Relaxed structures from a DFT study of the aqueous equilibrium [TaO(OH)3(H2O)2] + C6H6O ⇌ [Ta(C6H5O)(OH)4(H2O)] + H2O; ligand, in any protonation state: phenolate

They can include metastable forms and fragments. Learned potentials proposed many of the starting structures.

A dissolved species (6 C, 11 H, 6 O and 1 Ta atoms, singlet), relaxed in B3LYP-D4 in a continuum of water:
24
pbc="F F F"
Ta 0.161 0.171 2.247
O 0.477 0.761 0.398
C 0.108 0.569 -0.883
C 0.958 -0.128 -1.76
C 0.572 -0.33 -3.086
C -0.658 0.154 -3.552
C -1.502 0.846 -2.677
C -1.127 1.057 -1.346
H 1.914 -0.501 -1.387
H 1.238 -0.872 -3.763
H -0.955 -0.008 -4.591
H -2.463 1.229 -3.031
H -1.777 1.602 -0.658
O 2.006 0.471 2.799
O -0.312 -0.738 3.91
O -1.418 -0.785 1.508
O -0.572 1.87 2.814
O 1.144 -1.802 1.542
H -1.074 -1.324 4.025
H -0.6 2.627 2.21
H 0.608 -2.299 0.902
H 2.032 -1.736 1.151
H 2.816 -0.043 2.676
H -1.578 -0.791 0.552

A dissolved species (6 C, 9 H, 5 O and 1 Ta atoms, singlet), relaxed in B3LYP-D4 in a continuum of water:
21
pbc="F F F"
Ta 1.606 -1.356 1.384
O 0.592 0.113 0.627
C -0.328 0.644 -0.2
C -1.577 0.02 -0.363
C -2.52 0.578 -1.23
C -2.232 1.753 -1.934
C -0.987 2.371 -1.765
C -0.033 1.824 -0.903
H -1.793 -0.893 0.196
H -3.49 0.088 -1.355
H -2.973 2.184 -2.611
H -0.753 3.289 -2.31
H 0.942 2.296 -0.766
O 2.502 -2.963 1.947
O 0.531 -1.338 2.999
O 3.25 -0.334 1.418
O 1.077 -2.38 -0.202
H 2.583 -3.89 1.688
H -0.149 -0.655 3.099
H 3.243 0.596 1.141
H 0.509 -1.949 -0.86

A dissolved species (6 C, 11 H, 6 O and 1 Ta atoms, singlet), relaxed in B3LYP-D4 in a continuum of water:
24
pbc="F F F"
Ta 0.112 0.215 2.262
O 0.469 0.867 0.416
C 0.131 0.596 -0.857
C 0.972 -0.196 -1.661
C 0.613 -0.477 -2.981
C -0.581 0.023 -3.517
C -1.415 0.813 -2.718
C -1.067 1.101 -1.395
H 1.904 -0.579 -1.238
H 1.273 -1.093 -3.598
H -0.857 -0.199 -4.551
H -2.347 1.213 -3.127
H -1.709 1.725 -0.768
O 1.999 0.592 2.646
O -0.132 -0.886 3.848
O -1.538 -0.526 1.49
O -0.587 1.839 3.03
O 0.972 -1.769 1.42
H -0.118 -1.852 3.894
H -1.528 2.068 2.994
H 0.603 -2.04 0.563
H 1.937 -1.77 1.303
H 2.68 0.795 1.989
H -1.786 -0.457 0.555

A dissolved species (6 C, 11 H, 6 O and 1 Ta atoms, singlet), relaxed in B3LYP-D4 in a continuum of water:
24
pbc="F F F"
Ta -0.612 -1.652 -1.412
O 0.035 -0.96 0.337
C 0.529 0.162 0.891
C -0.316 1.033 1.604
C 0.204 2.197 2.174
C 1.563 2.509 2.046
C 2.403 1.64 1.34
C 1.895 0.472 0.764
H -1.374 0.782 1.705
H -0.461 2.867 2.727
H 1.965 3.421 2.494
H 3.467 1.871 1.237
H 2.548 -0.216 0.221
O -1.538 -1.887 -3.109
O 0.614 -3.12 -1.65
O 0.525 -0.25 -2.197
O -1.997 -2.595 -0.391
O -2.099 0.122 -1.232
H -2.145 -1.26 -3.528
H 0.434 -4.012 -1.315
H 1.03 0.402 -1.689
H -2.169 -2.474 0.554
H -2.812 -0.02 -0.586
H -1.688 0.968 -0.985

A dissolved species with 12 outer waters (6 C, 35 H, 18 O and 1 Ta atoms, singlet), relaxed in B3LYP-D4 in a continuum of water:
60
pbc="F F F"
Ta 0.358 1.308 0.172
O 0.043 1.945 -1.66
C -0.64 1.649 -2.784
C -0.083 0.792 -3.748
C -0.814 0.471 -4.896
C -2.095 1 -5.097
C -2.637 1.869 -4.142
C -1.917 2.196 -2.99
H 0.914 0.379 -3.584
H -0.378 -0.202 -5.639
H -2.663 0.744 -5.994
H -3.633 2.295 -4.291
H -2.335 2.866 -2.236
O 2.198 1.821 0.244
O 0.493 0.155 1.806
O -1.457 0.411 -0.067
O -0.286 2.843 1.116
O 1.152 -0.523 -0.86
H 0.248 -0.794 1.707
H -1.16 2.928 1.587
H 0.559 -1.301 -1.028
H 2.006 -0.901 -0.518
H 3.069 1.667 0.697
H -1.791 -0.18 0.636
O 2.939 -0.732 2.659
H 2.096 -0.278 2.407
H 2.628 -1.58 3.055
O 3.434 -1.561 0.119
H 3.432 -2.53 0.087
H 3.317 -1.322 1.079
O -2.643 -1.19 2.018
H -2.404 -0.572 2.748
H -3.586 -1.386 2.115
O -0.301 -2.53 1.573
H -0.31 -2.705 0.607
H -1.219 -2.247 1.785
O -3.749 1.907 0.117
H -2.927 1.383 -0.057
H -4.46 1.25 0.157
O -2.628 2.886 2.446
H -2.348 2.107 2.977
H -3.168 2.519 1.707
O 1.734 -3.127 3.345
H 1.356 -3.227 4.232
H 0.962 -2.975 2.751
O 5.685 -0.108 -0.506
H 4.948 -0.749 -0.364
H 6.493 -0.595 -0.284
O 4.517 1.364 1.541
H 5.056 0.908 0.852
H 4.179 0.636 2.099
O -2.521 -1.163 -2
H -2.421 -0.79 -2.889
H -2.153 -0.474 -1.387
O -1.461 0.655 3.643
H -0.658 0.54 3.07
H -1.168 0.522 4.556
O -0.431 -2.676 -1.221
H -1.242 -2.255 -1.612
H -0.132 -3.346 -1.854

A dissolved species with 12 outer waters (6 C, 35 H, 18 O and 1 Ta atoms, singlet), relaxed in B3LYP-D4 in a continuum of water:
60
pbc="F F F"
Ta -0.218 0.023 0.952
O 0.34 0.789 -0.856
C -0.152 0.639 -2.106
C 0.441 -0.28 -2.988
C -0.078 -0.447 -4.274
C -1.187 0.298 -4.696
C -1.765 1.226 -3.819
C -1.253 1.401 -2.531
H 1.3 -0.863 -2.649
H 0.385 -1.169 -4.952
H -1.594 0.162 -5.701
H -2.627 1.817 -4.14
H -1.704 2.114 -1.839
O 1.691 0.304 1.42
O -0.506 -0.963 2.612
O -1.938 -0.467 0.111
O -0.893 1.683 1.649
O 0.395 -1.9 0.118
H -0.04 -1.793 2.893
H -1.749 1.831 2.131
H -0.104 -2.457 -0.548
H 1.372 -2.135 0.031
H 2.319 0.688 0.77
H -2.709 0.148 0.204
O 2.93 -2.57 -0.053
H 3.419 -1.938 -0.634
H 3.207 -2.345 0.861
O 4.291 -0.756 -1.619
H 3.882 0.109 -1.374
H 4.103 -0.863 -2.564
O 0.937 -3.107 3.428
H 0.847 -3.871 2.839
H 1.797 -2.689 3.178
O -4.065 1.221 0.372
H -4.908 0.743 0.365
H -3.933 1.499 1.308
O 2.971 1.471 -0.776
H 3.034 2.421 -0.507
H 2.018 1.319 -0.97
O -2.69 -0.482 4.15
H -1.896 -0.709 3.598
H -3.33 -1.189 3.974
O 2.941 4.034 0.163
H 2.814 4.72 -0.51
H 2.099 4.024 0.684
O -2.807 -1.675 -2.156
H -2.484 -1.184 -1.355
H -2.601 -1.091 -2.903
O 0.632 3.977 1.64
H 0.104 3.142 1.642
H 0.829 4.148 2.573
O -3.257 1.837 2.92
H -3.493 2.549 3.533
H -3.15 1.009 3.464
O -0.789 -3.417 -1.708
H -1.572 -2.868 -1.975
H -1.162 -4.228 -1.331
O 3.103 -1.672 2.574
H 3.832 -1.356 3.128
H 2.622 -0.864 2.248
